Relaxed point defects in Al2ZnGeN4 (Pmn21)

Each is one defect in a periodic cell, named by the atoms that it adds and removes. Nearby atoms may have rearranged, and its site needn't be the most stable one. Unless it was free, the lattice is the bulk crystal's, which may come from another functional.

One Al vacancy (Al31Ge16N64Zn16, net moment 3 μB), relaxed in r2SCAN:
127
Lattice="-6.3179 0 10.1942 0 0 20.3884 12.6358 10.8059 -10.1942" pbc="T T T"
Al 7.899 7.203 -5.098
Ge 9.475 9.87 -5.093
N 7.794 7.241 -3.21
N 9.476 9.767 -3.232
Al 7.896 9.006 -2.555
Ge 6.316 6.336 -2.543
N 6.319 6.436 -0.678
N 8.003 8.954 -0.665
Ge 3.165 4.474 0.018
Al 4.744 7.208 0.001
Al 7.898 7.196 0
Ge 9.481 9.835 0.011
Zn 6.35 9.912 0.009
N 3.162 4.379 1.876
N 4.843 7.243 1.889
N 7.795 7.242 1.888
N 9.476 9.761 1.87
N 1.506 1.831 2.108
N 6.315 9.937 2.057
Al 1.575 3.64 2.544
Zn 3.16 6.315 2.549
Al 4.738 9.004 2.547
Ge -0.022 0.916 2.555
Ge 6.318 6.337 2.556
Al 7.893 9.005 2.553
N -0.016 1.022 4.429
N 1.678 3.578 4.441
N 6.319 6.438 4.42
N 4.635 8.965 4.435
N 8 8.965 4.44
N 3.159 6.266 4.604
Al -1.591 1.799 5.1
Al 1.577 1.8 5.075
Zn -0.006 4.504 5.1
Ge 3.159 4.475 5.107
Al 4.736 7.202 5.097
Al 7.9 7.201 5.1
Zn 6.317 9.897 5.102
Ge 9.478 9.873 5.103
N -1.481 1.843 6.984
N 1.474 1.842 6.972
N 3.156 4.371 6.97
N 4.843 7.24 6.984
N 7.795 7.24 6.988
N 9.479 9.774 6.969
N -0.005 4.544 7.154
N 6.318 9.947 7.156
Zn -3.184 0.912 7.647
Ge -0.001 0.937 7.647
Al -1.583 3.605 7.644
Al 1.573 3.603 7.639
Zn 3.159 6.307 7.644
Al 4.741 9.006 7.643
Al 7.897 9.007 7.645
Ge 6.318 6.33 7.652
N 0.015 1.039 9.513
N -1.687 3.569 9.534
N 1.677 3.566 9.531
N 6.318 6.435 9.517
N 4.648 8.941 9.531
N 8.005 8.965 9.533
N -2.949 0.749 9.596
N 3.157 6.261 9.701
Al -1.551 1.825 10.208
Al 1.584 1.804 10.193
Zn -0.001 4.507 10.193
Ge 3.15 4.472 10.2
Al 4.738 7.186 10.196
Al 7.903 7.199 10.191
Zn 6.32 9.905 10.185
Ge 9.482 9.877 10.197
N -1.47 1.848 12.087
N 1.478 1.842 12.081
N 3.157 4.368 12.066
N 4.839 7.242 12.083
N 7.793 7.243 12.08
N 9.478 9.773 12.063
N -0.001 4.545 12.249
N 6.317 9.947 12.244
Zn -3.144 0.889 12.709
Ge 0.004 0.933 12.747
Al -1.579 3.61 12.746
Al 1.575 3.606 12.742
Zn 3.158 6.305 12.743
Al 4.743 9.005 12.741
Al 7.895 9.008 12.736
Ge 6.315 6.342 12.753
N -0.001 1.033 14.61
N -1.687 3.567 14.629
N 1.68 3.563 14.63
N 6.316 6.44 14.617
N 4.634 8.965 14.628
N 8 8.965 14.624
N -3.157 0.856 14.79
N 3.158 6.263 14.797
Al -1.585 1.801 15.28
Al 1.579 1.797 15.283
Zn -0.004 4.502 15.285
Ge 3.158 4.471 15.295
Al 4.734 7.203 15.293
Zn 6.318 9.9 15.282
N -1.477 1.845 17.161
N 1.477 1.833 17.177
N 3.156 4.366 17.155
N 4.84 7.244 17.181
N -0.008 4.541 17.334
N 6.322 9.942 17.329
Zn -3.158 0.909 17.834
Ge -0.001 0.931 17.833
Al -1.58 3.602 17.836
Al 1.57 3.595 17.821
Zn 3.159 6.301 17.844
Al 4.745 9.011 17.838
N -0.158 0.924 19.669
N -1.693 3.57 19.726
N 1.635 3.761 19.68
N 4.643 8.971 19.728
N -3.169 0.864 19.894
N 3.171 6.273 19.899
Al -1.604 1.821 20.403
Zn -0.024 4.487 20.409
N -1.48 1.845 22.281
N -0.01 4.551 22.451
Zn -3.163 0.9 22.936
Al -1.578 3.607 22.943
N -1.684 3.563 24.827
N -3.164 0.858 24.99
